Relaxed point defects in NiGeO6H6 (P21)

Each is one defect in a periodic cell, named by the atoms that it adds and removes. Nearby atoms may have rearranged, and its site needn't be the most stable one. Unless it was free, the lattice is the bulk crystal's, which may come from another functional.

One O vacancy (Ge8H48Ni8O47), relaxed in r2SCANh:
111
Lattice="-10.319 0 -0.0015 -5.1442 -5.2239 7.4092 -20.6073 0 14.8169" pbc="T T T"
O -7.417 -0.82 1.341
O -2.259 -0.823 1.34
O -9.848 -1.624 2.316
O -4.686 -1.603 2.336
H -9.864 -1.697 3.296
H -4.701 -1.669 3.318
O -12.262 -2.406 3.783
O -7.102 -2.402 3.79
H -12.717 -1.549 3.765
H -7.568 -1.549 3.775
O -9.948 -1.752 5.068
O -15.106 -1.746 5.065
H -14.431 -2.396 5.357
H -9.269 -2.399 5.364
Ge -11.594 -2.592 5.54
Ge -6.433 -2.594 5.548
H -16.899 -0.242 5.73
H -11.743 -0.24 5.705
O -13.221 -3.44 6.041
O -8.059 -3.44 6.036
O -17.514 -0.951 6.032
O -12.346 -0.95 6.026
H -13.28 -3.399 7.015
H -8.122 -3.411 7.014
H -15.686 -3.703 7.349
O -16.106 -2.828 7.31
O -10.959 -2.825 7.314
H -10.522 -3.692 7.354
H -15.231 -1.101 7.472
H -10.113 -1.085 7.455
O -20.003 -0.216 7.497
O -14.803 -0.231 7.512
H -17.673 -0.813 7.786
H -12.487 -0.803 7.824
O -18.587 -3.552 8.782
O -17.737 -0.838 8.764
O -12.546 -0.84 8.801
O -13.41 -3.545 8.856
H -19.191 -2.844 9.1
H -14.031 -2.838 9.16
Ni -11.606 -2.584 9.247
Ge -14.188 -5.211 9.251
Ge -9.026 -5.198 9.25
Ni -16.76 -2.59 9.252
H -16.504 -4.999 9.444
H -11.356 -4.986 9.413
O -15.822 -4.357 9.742
O -10.692 -4.336 9.735
O -20.17 -1.617 9.762
O -14.975 -1.615 9.769
H -20.15 -1.68 10.748
H -14.983 -1.675 10.753
O -13.514 -5.1 11.02
O -18.686 -5.016 11.005
H -12.884 -4.373 11.026
H -18.238 -4.155 11.03
O -17.407 -2.41 11.197
H -17.854 -1.549 11.179
H -22.403 -2.494 11.329
H -21.034 -4.328 11.507
H -15.921 -4.295 11.482
O -20.236 -1.737 12.446
O -21.073 -4.261 12.484
O -15.942 -4.235 12.463
O -25.415 -1.742 12.466
H -24.732 -2.386 12.758
H -19.571 -2.39 12.757
Ge -21.914 -2.583 12.882
Ni -19.304 -5.219 12.979
Ni -14.164 -5.22 12.972
Ge -16.736 -2.593 12.953
H -27.213 -0.237 13.106
H -22.071 -0.237 13.053
O -23.54 -3.448 13.398
O -18.358 -3.443 13.444
O -27.819 -0.946 13.425
O -22.669 -0.945 13.387
H -23.588 -3.399 14.376
H -18.42 -3.416 14.424
H -20.825 -3.651 14.714
O -26.408 -2.814 14.712
O -21.282 -2.798 14.669
H -25.979 -3.683 14.757
H -20.428 -1.048 14.849
H -25.568 -1.065 14.855
O -30.293 -0.19 14.897
O -25.136 -0.196 14.9
H -27.966 -0.797 15.178
H -22.808 -0.793 15.179
O -28.883 -3.558 16.162
O -23.74 -3.559 16.172
H -29.494 -2.852 16.47
H -24.344 -2.849 16.489
Ni -21.923 -2.597 16.628
Ge -24.501 -5.201 16.662
Ge -19.326 -5.199 16.689
Ni -27.075 -2.59 16.651
H -21.662 -4.997 16.822
H -26.822 -4.994 16.88
O -26.136 -4.343 17.146
O -20.991 -4.347 17.121
O -23.823 -5.016 18.412
O -29.013 -4.932 18.416
H -23.366 -4.16 18.423
H -28.612 -4.048 18.428
H -31.394 -4.288 18.886
H -26.237 -4.287 18.885
O -31.417 -4.23 19.867
O -26.244 -4.229 19.868
Ni -29.611 -5.208 20.344
Ni -24.46 -5.203 20.362
